Relaxed point defects in Pb2ZrTiO6 (I4mm)

Each is one defect in a periodic cell, named by the atoms that it adds and removes. Nearby atoms may have rearranged, and its site needn't be the most stable one. Unless it was free, the lattice is the bulk crystal's, which may come from another functional.

One interstitial Ti atom (O36Pb12Ti7Zr6, charge +1, atomic moments summing to 2.5 μB), loosely relaxed in HSE06:
61
Lattice="8.5179 2.8393 -4.2139 -2.8393 8.5179 -4.2139 2.8393 8.5179 4.2139" pbc="T T T"
O 4.17 9.905 -6.857
Zr 5.679 11.333 -6.5
O 2.873 8.572 -4.696
O 5.671 5.604 -4.607
O 5.574 11.295 -4.563
Pb 7.958 17.503 -4.532
Pb 5.904 14.39 -4.346
Pb 8.502 5.58 -4.229
Pb -0.131 8.391 -4.22
Pb 5.614 8.51 -4.232
Pb 2.958 11.329 -4.201
O 1.434 4.314 -2.692
O 4.303 4.291 -2.67
O 7.035 4.273 -2.675
O 1.362 7.002 -2.748
O 4.294 7.028 -2.681
O 7.025 7.036 -2.725
O -1.482 9.929 -2.678
O 6.994 9.942 -2.707
O 4.317 12.735 -2.669
O 7.093 12.738 -2.706
O -1.348 7.08 -2.627
O 1.346 9.905 -2.63
O 4.234 9.981 -2.607
Ti -0.009 11.316 -2.566
O 1.425 12.804 -2.602
Zr 2.923 14.27 -2.572
O 6.99 15.648 -2.61
O 4.306 15.745 -2.646
Zr 8.469 8.515 -2.547
Ti 5.771 11.425 -2.503
Ti 5.681 5.683 -2.375
Zr 2.795 8.44 -2.428
Zr 2.856 2.85 -2.291
Ti -0.019 5.639 -2.343
Zr 8.542 14.232 -2.336
Ti 5.677 17.057 -2.264
O 0.016 5.653 -0.553
O 5.707 5.698 -0.555
O 5.736 11.365 -0.6
O 8.465 8.438 -0.519
Ti 1.38 12.746 -0.525
O 2.741 14.135 -0.531
O 2.828 2.823 -0.382
O 2.739 8.523 -0.425
Pb 3.4 10.917 -0.36
O -0.004 11.394 -0.418
Pb 5.969 8.599 -0.118
Pb 0.186 8.692 -0.089
Pb 2.863 5.732 0.003
Pb 8.444 11.551 -0.05
Pb 5.624 14.089 -0.023
O 1.404 4.199 1.535
O 4.211 7.149 1.476
O 7.138 9.902 1.525
O 1.499 7.072 1.574
O 1.409 9.818 1.598
O 4.233 9.891 1.569
O 1.484 12.815 1.552
Ti 2.874 8.546 1.791
O 2.851 8.447 3.647

One interstitial Ti atom (O36Pb12Ti7Zr6), loosely relaxed in HSE06:
61
Lattice="8.5179 2.8393 -4.2139 -2.8393 8.5179 -4.2139 2.8393 8.5179 4.2139" pbc="T T T"
O 4.159 9.856 -6.816
Zr 5.664 11.315 -6.574
O 5.573 5.552 -4.675
O 2.838 8.567 -4.689
O 5.517 11.274 -4.616
Pb 7.932 17.379 -4.5
Pb 5.804 14.389 -4.353
Pb 5.646 8.523 -4.254
Pb -0.097 8.52 -4.199
Pb 3.039 11.401 -4.243
O 7.083 12.767 -2.859
O 1.451 4.291 -2.682
O 1.368 6.996 -2.688
O 4.285 7.043 -2.672
O 6.986 7.059 -2.745
O -1.463 9.911 -2.711
O 6.976 9.933 -2.74
O 4.308 12.769 -2.721
O 4.329 15.708 -2.666
O 6.992 15.658 -2.65
O 4.302 4.292 -2.62
O 7.034 4.302 -2.639
O -1.363 7.054 -2.623
Zr 8.482 8.521 -2.589
O 1.29 9.875 -2.609
O 4.218 10.012 -2.595
Ti 5.808 11.472 -2.562
O 1.408 12.818 -2.606
Zr 2.801 8.458 -2.46
Ti 0.04 11.387 -2.47
Zr 2.887 14.29 -2.475
Ti -0.006 5.65 -2.423
Ti 5.692 5.681 -2.36
Zr 8.539 14.247 -2.433
Ti 5.643 17.068 -2.258
Zr 2.847 2.852 -2.232
O 5.961 11.594 -0.715
O -0.028 5.589 -0.596
Ti 1.484 12.575 -0.627
O 5.686 5.729 -0.546
O 8.441 8.486 -0.542
O 2.771 14.117 -0.463
O 2.729 8.481 -0.435
O -0.044 11.334 -0.424
O 2.84 2.872 -0.327
Pb 3.605 10.797 -0.297
Pb 5.992 8.626 -0.174
Pb 0.24 8.714 -0.18
Pb 2.913 5.882 -0.06
Pb 8.426 11.629 -0.138
Pb 5.699 14.067 -0.051
Pb 0.087 2.783 -0.021
O 1.507 12.766 1.409
O 4.191 7.164 1.526
O 1.371 4.158 1.603
O 1.495 7.024 1.563
O 1.359 9.759 1.626
O 7.07 9.865 1.552
Ti 2.85 8.554 1.936
O 4.118 9.864 2.078
O 2.693 8.321 3.761

One Zr vacancy (O36Pb12Ti6Zr5, charge -4), loosely relaxed in r2SCAN:
59
Lattice="8.5179 2.8393 -4.2139 -2.8393 8.5179 -4.2139 2.8393 8.5179 4.2139" pbc="T T T"
O 4.136 9.852 -6.826
Pb 7.861 11.506 -4.939
Pb 3.5 11.507 -4.849
O 2.827 8.514 -4.71
O 5.713 5.555 -4.644
O 5.679 11.156 -4.472
Pb 5.818 14.53 -4.376
Pb 5.64 8.733 -4.281
Pb -0.413 8.599 -4.229
Pb 8.504 17.335 -4.058
Pb 8.514 5.433 -4.016
O 4.289 7.065 -2.755
O 1.357 4.203 -2.667
O 4.263 12.668 -2.718
O 7.032 12.741 -2.662
O 1.294 12.825 -2.653
O 4.343 15.613 -2.721
O 4.218 4.331 -2.641
O 6.924 4.281 -2.573
O 1.496 6.909 -2.607
O -1.235 7.028 -2.634
O 7.073 7.03 -2.626
O 4.337 9.882 -2.579
O -1.348 9.965 -2.588
O 7.059 15.639 -2.613
Zr 8.537 8.579 -2.459
O 1.292 9.943 -2.499
O 7.02 9.924 -2.544
Ti 5.646 5.763 -2.411
Zr 2.762 8.583 -2.435
Ti 0.045 11.429 -2.403
Ti 5.7 11.393 -2.367
Zr 2.868 14.165 -2.425
Zr 8.537 14.158 -2.394
Zr 2.875 2.81 -2.329
Ti 0.028 5.648 -2.32
Ti 5.64 17.037 -2.316
O 5.6 5.713 -0.563
O -0.008 5.674 -0.501
O 8.63 8.407 -0.462
O -0.104 11.392 -0.535
O 5.594 11.406 -0.517
O 2.94 14.072 -0.457
O 2.767 2.717 -0.381
O 2.967 8.371 -0.447
Pb 2.912 5.79 -0.08
Pb 5.58 8.568 -0.104
Pb 2.904 11.53 -0.087
Pb 8.835 11.4 0.047
Pb 5.671 14.174 -0.019
O 1.377 4.142 1.539
O 4.31 7.158 1.51
O 1.512 9.914 1.505
O 4.262 9.867 1.46
O 7.123 9.851 1.522
O 1.473 12.805 1.539
O 1.586 7.043 1.557
Ti 2.78 8.553 1.652
O 2.874 8.513 3.53

One Zr vacancy (O36Pb12Ti6Zr5, charge -2), loosely relaxed in r2SCAN:
59
Lattice="8.5179 2.8393 -4.2139 -2.8393 8.5179 -4.2139 2.8393 8.5179 4.2139" pbc="T T T"
O 4.121 9.841 -6.79
Pb 7.856 11.415 -5.03
Pb 3.493 11.403 -4.752
O 6.342 5.46 -4.745
O 2.769 8.507 -4.691
O 5.7 11.144 -4.421
Pb -0.429 8.602 -4.349
Pb 5.682 8.689 -4.258
Pb 5.81 14.465 -4.296
Pb 8.453 17.216 -4.023
Pb 8.34 5.259 -3.689
O 4.324 7.058 -2.801
O 1.389 4.246 -2.662
O 4.304 4.306 -2.714
O -1.225 7.057 -2.664
O 4.244 12.675 -2.696
O 4.379 15.576 -2.696
O 1.514 6.911 -2.575
O 7.087 6.942 -2.595
O -1.4 9.943 -2.611
O 4.305 9.899 -2.578
O 7.069 12.754 -2.561
O 1.183 12.897 -2.61
O 7.134 15.633 -2.555
Zr 2.756 8.587 -2.453
O 6.992 9.853 -2.481
O 1.261 9.955 -2.454
Zr 8.631 14.12 -2.503
O 6.913 4.253 -2.428
Zr 8.539 8.579 -2.439
Ti 0.051 11.428 -2.443
Ti 5.716 11.425 -2.369
Zr 2.809 14.217 -2.428
Zr 2.868 2.833 -2.342
Ti 0.002 5.661 -2.343
Ti 5.557 5.751 -2.282
Ti 5.638 17.021 -2.303
O -0.185 11.48 -0.574
O -0.057 5.739 -0.507
O 5.456 5.781 -0.484
O 3.016 8.278 -0.451
O 8.698 8.333 -0.464
O 5.602 11.395 -0.52
O 3.029 14.124 -0.459
O 2.784 2.659 -0.399
Pb 2.786 5.839 -0.153
Pb 2.996 11.522 -0.181
Pb 5.617 8.648 -0.146
Pb 5.504 14.215 -0.089
Pb 8.737 11.366 0.096
O 1.515 9.893 1.209
O 1.224 4 1.322
O 4.253 9.937 1.347
O 1.49 12.837 1.443
O 7.115 9.834 1.494
Ti 2.797 8.607 1.59
O 1.62 7.038 1.66
O 4.327 7.284 1.694
O 2.856 9.021 3.508

One Zr vacancy (O36Pb12Ti6Zr5, charge -3, atomic moments summing to 0.9 μB), loosely relaxed in r2SCAN:
59
Lattice="8.5179 2.8393 -4.2139 -2.8393 8.5179 -4.2139 2.8393 8.5179 4.2139" pbc="T T T"
O 4.115 9.867 -6.804
Pb 7.851 11.453 -4.991
Pb 3.513 11.454 -4.829
O 5.923 5.517 -4.666
O 2.79 8.503 -4.706
O 5.695 11.149 -4.452
Pb 5.822 14.499 -4.354
Pb -0.42 8.577 -4.284
Pb 5.661 8.681 -4.249
Pb 8.46 17.293 -4.014
Pb 8.447 5.328 -3.883
O 4.292 7.05 -2.793
O 1.379 4.231 -2.671
O 4.275 4.295 -2.687
O 4.249 12.66 -2.724
O 4.378 15.584 -2.716
O 1.501 6.911 -2.595
O -1.222 7.045 -2.639
O 7.056 7.029 -2.618
O -1.354 9.941 -2.592
O 4.34 9.869 -2.58
O 7.031 12.767 -2.621
O 1.25 12.861 -2.639
O 7.11 15.663 -2.599
O 6.941 4.286 -2.511
Zr 2.754 8.587 -2.454
O 7.027 9.922 -2.515
O 1.287 9.953 -2.487
Ti 5.609 5.759 -2.373
Zr 8.533 8.577 -2.44
Ti 0.049 11.434 -2.412
Ti 5.71 11.406 -2.375
Zr 8.571 14.146 -2.438
Zr 2.857 14.18 -2.443
Zr 2.866 2.814 -2.33
Ti 0.02 5.649 -2.318
Ti 5.63 17.033 -2.313
O -0.02 5.697 -0.496
O 5.541 5.747 -0.544
O 2.986 8.334 -0.455
O 8.667 8.386 -0.453
O -0.132 11.43 -0.546
O 5.585 11.412 -0.523
O 3.001 14.095 -0.47
O 2.747 2.704 -0.382
Pb 2.869 5.807 -0.099
Pb 5.574 8.599 -0.126
Pb 2.947 11.521 -0.128
Pb 5.576 14.189 -0.046
Pb 8.755 11.411 0.067
O 1.514 9.912 1.397
O 4.25 9.909 1.401
O 1.326 4.092 1.507
O 7.102 9.834 1.515
O 1.486 12.824 1.501
O 1.611 7.034 1.602
O 4.326 7.213 1.569
Ti 2.78 8.567 1.615
O 2.874 8.718 3.519

One Zr vacancy (O36Pb12Ti6Zr5, atomic moments summing to 1.7 μB), loosely relaxed in r2SCAN:
59
Lattice="8.5179 2.8393 -4.2139 -2.8393 8.5179 -4.2139 2.8393 8.5179 4.2139" pbc="T T T"
O 4.532 10.176 -6.672
O 4.954 10.752 -5.66
O 2.905 8.606 -4.787
O 5.687 5.605 -4.694
Pb 5.576 14.053 -4.47
Pb 5.772 8.366 -4.268
Pb 2.541 11.306 -4.315
Pb 8.495 5.458 -4.076
Pb -0.483 8.513 -4.039
O 4.372 12.708 -2.884
O 7.01 12.757 -2.938
O 4.362 7.138 -2.776
O 7.121 10.097 -2.794
O 1.459 4.273 -2.703
O -1.282 6.899 -2.654
O 4.433 9.993 -2.713
O 1.411 12.767 -2.731
O 4.392 15.606 -2.674
O 4.269 4.388 -2.641
O 6.997 4.442 -2.608
O 1.479 6.999 -2.639
O 7.068 7.168 -2.608
O 1.436 10.067 -2.593
O 7.234 15.891 -2.591
Zr 2.832 8.554 -2.514
O -1.342 10.102 -2.533
Zr 8.48 14.215 -2.455
Zr 2.879 2.797 -2.384
Zr 2.844 14.175 -2.427
Ti 5.585 16.948 -2.427
Ti 0.047 5.643 -2.308
Ti 5.652 5.708 -2.34
Zr 8.547 8.586 -2.263
Ti -0.032 11.413 -2.321
Ti 5.696 11.359 -2.297
O 0.1 5.674 -0.494
O 5.687 5.818 -0.513
O 3.018 8.494 -0.518
O 5.772 11.418 -0.523
O 0.069 11.539 -0.499
O 2.883 14.057 -0.473
O 2.902 2.874 -0.409
O 8.705 8.697 -0.304
Pb 5.388 8.433 -0.194
Pb 2.715 5.626 -0.101
Pb 0.047 8.466 -0.123
Pb 2.811 11.43 -0.049
Pb 8.668 11.612 -0.005
Pb 0.209 14.183 -0.032
Pb 5.613 14.204 -0.005
O 1.479 7.173 1.426
O 1.429 9.874 1.413
O 4.273 9.893 1.484
O 1.507 4.33 1.613
O 4.271 7.164 1.557
O 7.4 10.068 1.64
O 1.55 12.72 1.556
Ti 2.835 8.543 1.749
O 2.831 8.61 3.547

One Zr vacancy (O36Pb12Ti6Zr5, charge +2), loosely relaxed in r2SCAN:
59
Lattice="8.5179 2.8393 -4.2139 -2.8393 8.5179 -4.2139 2.8393 8.5179 4.2139" pbc="T T T"
O 4.081 9.895 -6.591
O 5.634 12.402 -6.239
O 5.794 5.653 -4.557
O 2.647 8.336 -4.621
Pb 2.914 11.514 -4.437
Pb -0.417 8.514 -4.252
Pb 5.807 14.368 -4.34
Pb 5.754 8.506 -4.19
Pb 8.316 17.418 -3.663
O 4.394 12.676 -2.898
O 7.301 4.299 -2.793
O -1.7 9.971 -2.783
O 4.291 10.026 -2.811
O 4.35 15.635 -2.795
O -1.34 6.949 -2.704
O 7.012 10.003 -2.704
O 7.024 12.734 -2.7
O 1.264 4.13 -2.612
O 4.384 4.226 -2.582
O 4.341 7.082 -2.594
O 7.106 7.103 -2.575
O 1.519 12.577 -2.635
O 1.475 6.886 -2.466
O 1.115 9.788 -2.535
Zr 2.909 14.171 -2.466
O 7.09 15.722 -2.547
Ti 0.039 5.657 -2.353
Ti 5.647 5.756 -2.413
Zr 2.772 8.616 -2.438
Zr 8.608 8.563 -2.444
Ti 0.049 11.45 -2.416
Zr 2.859 2.786 -2.329
Zr 8.493 14.147 -2.307
Ti 5.683 11.359 -2.241
Ti 5.56 17.016 -2.196
O 5.763 5.529 -0.59
O -0.125 11.295 -0.59
O -0.121 5.536 -0.539
O 2.962 8.548 -0.454
O 9.154 8.642 -0.489
O 5.559 11.348 -0.47
O 3.087 14.1 -0.498
O 2.785 2.675 -0.354
Pb 0.043 2.977 -0.191
Pb 2.862 5.795 -0.236
Pb 0.038 8.68 -0.192
Pb 5.549 8.525 -0.075
Pb 2.742 11.548 -0.129
Pb 5.545 14.218 -0.024
Pb 8.783 11.267 0.095
O 1.432 7.149 1.165
O 4.251 7.013 1.345
O 1.307 12.88 1.326
O 1.488 4.228 1.433
O 7.12 9.829 1.513
O 1.456 9.864 1.538
Ti 2.824 8.46 1.665
O 4.268 9.729 1.663
O 2.781 7.941 3.478

One Zr vacancy (O36Pb12Ti6Zr5, charge +4), loosely relaxed in r2SCAN:
59
Lattice="8.5179 2.8393 -4.2139 -2.8393 8.5179 -4.2139 2.8393 8.5179 4.2139" pbc="T T T"
O 3.833 10.08 -6.731
O 5.23 13.123 -5.765
O 6.057 11.978 -5.725
O 2.576 8.389 -4.762
O 5.555 11.148 -4.652
Pb 3.151 11.544 -4.71
O 5.845 5.423 -4.547
Pb 6.24 14.722 -4.498
Pb -0.273 8.193 -4.299
Pb 5.745 8.701 -4.321
Pb 8.469 5.721 -4.249
Pb 8.142 17.732 -3.771
O 4.709 15.426 -3.059
O 1.517 4.336 -2.836
O 4.364 9.902 -2.789
O 6.961 12.888 -2.779
O -1.424 6.745 -2.729
O 4.156 6.987 -2.693
O 7.02 7.031 -2.668
O 7.118 9.98 -2.714
Zr 2.929 14.243 -2.67
O 7.379 15.915 -2.687
O 4.556 4.029 -2.604
O 1.307 7.031 -2.56
Zr 8.586 8.594 -2.582
Zr 2.712 8.657 -2.56
Ti 0.157 11.579 -2.606
O 4.216 12.612 -2.644
O 1.324 12.899 -2.642
Ti 5.523 5.838 -2.507
O 1.137 9.963 -2.513
Ti 5.669 11.471 -2.424
Zr 2.824 2.822 -2.313
Ti 0.069 5.549 -2.341
Zr 8.618 14.188 -2.331
Ti 5.482 17.094 -2.348
O 5.618 5.604 -0.663
O 3.09 14.479 -0.671
O 2.914 8.511 -0.553
O -0.21 11.274 -0.573
O 5.781 11.334 -0.586
O 0.096 5.364 -0.511
O 9.02 8.54 -0.518
Pb 2.933 5.973 -0.408
O 2.659 2.848 -0.316
Pb 5.487 8.705 -0.339
Pb 0.016 8.785 -0.276
Pb 5.426 14.247 -0.263
Pb 8.316 11.431 -0.222
Pb 2.879 11.387 -0.132
O 1.594 7.024 1.285
O 4.398 7.283 1.327
O 1.369 9.767 1.427
O 6.868 9.653 1.519
O 4.097 10.002 1.466
Ti 2.852 8.467 1.624
O 1.715 12.554 1.586
O 1.231 3.891 1.719
O 2.842 8.142 3.493

One Zr vacancy (O36Pb12Ti6Zr5, charge -1, atomic moments summing to 0.9 μB), loosely relaxed in r2SCAN:
59
Lattice="8.5179 2.8393 -4.2139 -2.8393 8.5179 -4.2139 2.8393 8.5179 4.2139" pbc="T T T"
O 4.294 10.055 -6.75
O 4.816 10.556 -5.601
O 2.897 8.513 -4.751
O 5.712 5.642 -4.656
Pb 5.54 14.032 -4.504
Pb 5.659 8.411 -4.326
Pb 2.652 11.321 -4.27
Pb 8.482 5.541 -4.061
Pb -0.549 8.529 -4.023
O 4.346 12.684 -2.91
O 6.995 12.744 -2.895
O 7.087 10.085 -2.782
O 1.447 4.274 -2.684
O 4.375 7.153 -2.73
O 4.394 10.002 -2.729
O 1.427 12.77 -2.714
O 4.435 15.567 -2.71
O 4.267 4.371 -2.591
O 7.017 4.454 -2.603
O -1.294 6.902 -2.64
O 1.468 6.991 -2.6
O 7.109 7.132 -2.556
O 1.433 10.059 -2.584
O 7.237 15.834 -2.585
Zr 2.818 8.538 -2.477
O -1.338 10.107 -2.526
Zr 2.886 2.789 -2.353
Ti 5.639 5.696 -2.351
Zr 2.848 14.207 -2.412
Zr 8.475 14.186 -2.407
Ti 5.605 16.959 -2.387
Ti 0.026 5.639 -2.299
Zr 8.527 8.587 -2.271
Ti -0.012 11.405 -2.31
Ti 5.686 11.356 -2.285
O 0.085 5.649 -0.476
O 5.669 5.813 -0.507
O 3.02 8.498 -0.489
O 5.707 11.425 -0.518
O 0.066 11.522 -0.488
O 2.961 14.075 -0.466
O 2.857 2.897 -0.389
O 8.719 8.691 -0.311
Pb 5.421 8.428 -0.173
Pb 2.715 5.565 -0.106
Pb 0.021 8.469 -0.093
Pb 2.816 11.448 -0.035
Pb 0.074 14.186 0.035
Pb 5.56 14.186 -0.002
Pb 8.863 11.527 0.073
O 1.468 7.183 1.429
O 1.416 9.865 1.414
O 4.234 9.916 1.488
O 1.519 4.34 1.616
O 4.291 7.193 1.582
O 1.552 12.713 1.564
Ti 2.834 8.543 1.727
O 7.272 9.945 1.657
O 2.801 8.607 3.545

One Zr vacancy (O36Pb12Ti6Zr5, charge +1, atomic moments summing to 0.9 μB), loosely relaxed in r2SCAN:
59
Lattice="8.5179 2.8393 -4.2139 -2.8393 8.5179 -4.2139 2.8393 8.5179 4.2139" pbc="T T T"
O 4.142 9.804 -6.76
O 5.671 12.386 -6.171
O 2.738 8.39 -4.67
O 5.807 5.527 -4.555
Pb 2.877 11.575 -4.418
Pb 5.685 8.578 -4.306
Pb 5.765 14.456 -4.252
Pb -0.329 8.459 -4.228
Pb 8.482 17.331 -4.042
O 4.289 10.031 -2.848
O 6.958 9.951 -2.818
O 4.37 12.692 -2.839
O 1.412 4.197 -2.694
O 7.088 7.008 -2.701
O 4.328 7.087 -2.651
O -1.726 9.902 -2.675
O 1.503 12.606 -2.655
O 7.058 12.658 -2.749
O 4.311 15.616 -2.747
O 7.363 4.195 -2.631
O 1.526 6.894 -2.556
O -1.257 6.968 -2.643
O 1.098 9.796 -2.568
O 7.012 15.579 -2.575
O 4.462 4.183 -2.549
Zr 2.757 8.625 -2.479
Ti 0.005 5.663 -2.364
Ti 5.588 5.789 -2.436
Zr 8.523 8.53 -2.424
Ti 0.058 11.491 -2.398
Zr 2.865 14.2 -2.427
Zr 2.892 2.82 -2.305
Ti 5.7 11.367 -2.27
Zr 8.499 14.15 -2.309
Ti 5.646 17.043 -2.275
O 5.739 5.599 -0.583
O -0.071 11.302 -0.567
O 0.017 5.536 -0.521
O 2.874 8.453 -0.497
O 5.692 11.313 -0.502
O 3.003 14.164 -0.453
O 8.542 8.563 -0.449
O 2.732 2.701 -0.327
Pb 0.001 3.01 -0.235
Pb 2.763 5.948 -0.235
Pb 0.06 8.672 -0.174
Pb 5.497 14.236 -0.068
Pb 5.69 8.554 -0.037
Pb 2.828 11.444 -0.013
Pb 8.787 11.192 0.067
O 1.443 7.116 1.381
O 1.426 9.852 1.436
O 4.234 7.077 1.466
O 4.232 9.863 1.518
O 1.435 4.167 1.564
O 7.083 9.802 1.569
O 1.512 12.703 1.579
Ti 2.844 8.524 1.719
O 2.796 8.373 3.511

One Zr vacancy (O36Pb12Ti6Zr5, charge +3, atomic moments summing to 0.9 μB), loosely relaxed in r2SCAN:
59
Lattice="8.5179 2.8393 -4.2139 -2.8393 8.5179 -4.2139 2.8393 8.5179 4.2139" pbc="T T T"
O 4.1 9.894 -6.588
O 5.634 12.395 -6.238
O 2.631 8.354 -4.625
O 5.806 5.638 -4.543
Pb 2.918 11.541 -4.444
Pb -0.328 8.452 -4.306
Pb 5.836 14.419 -4.278
Pb 5.757 8.529 -4.206
Pb 8.332 17.424 -3.677
O 4.393 12.681 -2.883
O 4.294 10.03 -2.805
O 4.359 15.645 -2.799
O 7.35 4.238 -2.73
O -1.326 6.973 -2.705
O -1.743 9.878 -2.719
O 7.019 9.988 -2.693
O 7.034 12.73 -2.682
O 1.248 4.119 -2.606
O 4.399 4.212 -2.589
O 4.306 7.086 -2.596
O 7.087 7.072 -2.576
O 1.519 12.594 -2.618
O 7.068 15.701 -2.557
O 1.466 6.901 -2.484
Zr 8.607 8.534 -2.452
O 1.09 9.783 -2.548
Zr 2.913 14.181 -2.471
Ti 0.042 5.669 -2.373
Ti 5.598 5.791 -2.422
Zr 2.761 8.64 -2.435
Ti 0.083 11.462 -2.423
Zr 2.862 2.795 -2.332
Zr 8.502 14.143 -2.294
Ti 5.683 11.363 -2.236
Ti 5.571 17.033 -2.197
O 5.739 5.542 -0.591
O -0.133 11.287 -0.598
O -0.121 5.521 -0.548
O 2.947 8.546 -0.454
O 9.133 8.635 -0.489
O 5.579 11.351 -0.463
O 3.08 14.164 -0.493
O 2.766 2.668 -0.352
Pb 0.073 3.019 -0.256
Pb 2.863 5.838 -0.26
Pb 0.045 8.675 -0.172
Pb 5.544 8.535 -0.085
Pb 2.745 11.54 -0.121
Pb 5.54 14.239 -0.055
Pb 8.715 11.214 0.075
O 1.441 7.126 1.19
O 4.252 7.021 1.347
O 1.292 12.896 1.309
O 1.447 4.152 1.438
O 7.136 9.839 1.488
O 1.469 9.873 1.55
Ti 2.834 8.459 1.679
O 4.278 9.734 1.661
O 2.795 7.946 3.489

One Zr vacancy (O36Pb12Ti6Zr5, charge +4), loosely relaxed in HSE06:
59
Lattice="8.5179 2.8393 -4.2139 -2.8393 8.5179 -4.2139 2.8393 8.5179 4.2139" pbc="T T T"
O 3.815 10.05 -6.728
O 6.063 12.02 -5.684
O 5.264 13.165 -5.698
O 2.563 8.379 -4.767
O 5.568 11.186 -4.65
Pb 3.178 11.54 -4.703
O 5.843 5.412 -4.548
Pb 6.27 14.744 -4.484
Pb -0.28 8.15 -4.278
Pb 5.738 8.733 -4.305
Pb 8.462 5.724 -4.204
Pb 8.12 17.726 -3.76
O 4.731 15.421 -3.105
O 1.513 4.328 -2.82
O -1.426 6.692 -2.778
O 4.351 9.906 -2.803
O 6.968 12.9 -2.765
O 4.158 6.997 -2.693
O 7.016 7.036 -2.673
O 7.117 9.982 -2.721
O 4.211 12.61 -2.654
Zr 2.941 14.242 -2.703
O 7.394 15.911 -2.701
O 4.533 4.036 -2.61
O 1.293 7.024 -2.57
Zr 8.582 8.598 -2.588
Zr 2.697 8.66 -2.56
Ti 0.173 11.586 -2.614
O 1.331 12.899 -2.644
Ti 5.511 5.853 -2.505
O 1.157 9.987 -2.506
Ti 5.664 11.492 -2.427
Zr 2.822 2.811 -2.287
Ti 0.065 5.53 -2.323
Zr 8.626 14.185 -2.314
Ti 5.469 17.093 -2.329
O 5.591 5.613 -0.683
O 3.124 14.504 -0.725
O 2.913 8.508 -0.566
O 9.074 8.512 -0.554
O -0.227 11.289 -0.58
O 5.773 11.347 -0.611
O 0.086 5.365 -0.515
Pb 2.926 5.978 -0.408
O 2.671 2.859 -0.316
Pb 5.47 8.707 -0.324
Pb 0.006 8.79 -0.245
Pb 8.286 11.453 -0.205
Pb 5.421 14.235 -0.245
Pb 2.895 11.369 -0.104
O 1.582 7.03 1.251
O 4.395 7.281 1.309
O 1.368 9.763 1.428
O 6.862 9.646 1.523
O 4.1 9.992 1.472
Ti 2.848 8.452 1.625
O 1.731 12.53 1.594
O 1.237 3.9 1.707
O 2.832 8.073 3.457

One Zr vacancy (O36Pb12Ti6Zr5, charge +3, atomic moments summing to 0.9 μB), loosely relaxed in HSE06:
59
Lattice="8.5179 2.8393 -4.2139 -2.8393 8.5179 -4.2139 2.8393 8.5179 4.2139" pbc="T T T"
O 6.83 12.509 -6.702
O 3.909 9.995 -6.617
O 5.633 12.135 -6.278
O 2.629 8.369 -4.638
O 5.785 5.514 -4.498
Pb 2.848 11.601 -4.507
Pb 5.962 14.481 -4.336
Pb -0.275 8.222 -4.188
Pb 5.734 8.613 -4.211
Pb 8.086 17.604 -3.75
O -1.492 6.694 -2.777
O 4.372 9.936 -2.753
O 7.066 10.048 -2.821
O 4.352 12.631 -2.835
O 4.495 15.569 -2.792
O 1.466 4.296 -2.677
O 7.482 4.252 -2.699
O 1.442 12.745 -2.687
O 7.036 12.782 -2.712
O 1.297 7.019 -2.571
O 4.197 6.984 -2.58
O 6.969 7.161 -2.613
O 1.182 9.931 -2.562
O 7.276 15.834 -2.643
O 4.501 4.078 -2.515
Zr 8.593 8.544 -2.511
Zr 2.729 8.66 -2.474
Zr 2.955 14.202 -2.52
Ti 5.582 5.843 -2.441
Ti 0.129 11.542 -2.395
Zr 2.839 2.797 -2.287
Ti 0.009 5.548 -2.329
Ti 5.695 11.401 -2.267
Zr 8.558 14.174 -2.264
Ti 5.503 17.076 -2.193
O 5.733 5.546 -0.617
O -0.002 11.395 -0.567
O -0.019 5.5 -0.524
O 2.91 8.487 -0.489
O 9.052 8.636 -0.53
O 5.719 11.349 -0.505
O 3.055 14.233 -0.549
O 2.722 2.747 -0.338
Pb 2.913 5.936 -0.303
Pb 0.154 2.939 -0.201
Pb 5.524 8.61 -0.123
Pb 0.052 8.68 -0.115
Pb 2.776 11.379 -0.051
Pb 5.417 14.237 -0.078
Pb 8.491 11.435 0.031
O 1.502 7.072 1.241
O 4.341 7.143 1.347
O 1.331 4.048 1.548
O 1.394 9.771 1.508
O 4.136 9.887 1.548
O 6.967 9.728 1.559
O 1.666 12.543 1.631
Ti 2.834 8.448 1.684
O 2.808 8.01 3.476

One Zr vacancy (O36Pb12Ti6Zr5, charge +2), loosely relaxed in HSE06:
59
Lattice="8.5179 2.8393 -4.2139 -2.8393 8.5179 -4.2139 2.8393 8.5179 4.2139" pbc="T T T"
O 4.054 9.883 -6.6
O 5.632 12.406 -6.262
O 5.79 5.655 -4.558
O 2.65 8.336 -4.617
Pb 2.911 11.503 -4.405
Pb 5.818 14.368 -4.314
Pb -0.435 8.512 -4.219
Pb 5.757 8.507 -4.164
Pb 8.286 17.407 -3.651
O 4.386 12.665 -2.892
O 7.326 4.305 -2.792
O -1.365 6.912 -2.753
O -1.731 9.973 -2.783
O 4.302 10.011 -2.794
O 4.369 15.63 -2.792
O 7.026 10.012 -2.712
O 7.026 12.742 -2.706
O 1.267 4.142 -2.624
O 4.392 4.213 -2.579
O 4.335 7.068 -2.589
O 7.098 7.118 -2.59
O 1.139 9.821 -2.555
O 1.507 12.599 -2.646
O 7.09 15.722 -2.56
O 1.449 6.901 -2.497
Zr 8.62 8.562 -2.453
Zr 2.921 14.173 -2.467
Ti 0.036 5.653 -2.357
Ti 5.636 5.76 -2.4
Zr 2.761 8.617 -2.434
Ti 0.058 11.46 -2.416
Zr 2.859 2.784 -2.322
Zr 8.493 14.158 -2.289
Ti 5.689 11.357 -2.234
Ti 5.551 17.017 -2.169
O 5.765 5.535 -0.604
O -0.11 5.555 -0.564
O -0.113 11.306 -0.621
O 2.944 8.538 -0.462
O 9.234 8.622 -0.535
O 5.581 11.343 -0.486
O 3.099 14.088 -0.519
O 2.78 2.687 -0.371
Pb 0.038 2.985 -0.173
Pb 2.866 5.802 -0.218
Pb 5.526 8.53 -0.056
Pb 0.052 8.68 -0.142
Pb 2.738 11.552 -0.109
Pb 5.53 14.219 -0.008
Pb 8.776 11.283 0.139
O 1.438 7.147 1.163
O 4.263 7.019 1.334
O 1.302 12.863 1.316
O 1.485 4.232 1.403
O 7.106 9.814 1.53
O 1.448 9.86 1.545
Ti 2.827 8.458 1.684
O 4.262 9.728 1.655
O 2.789 7.91 3.451
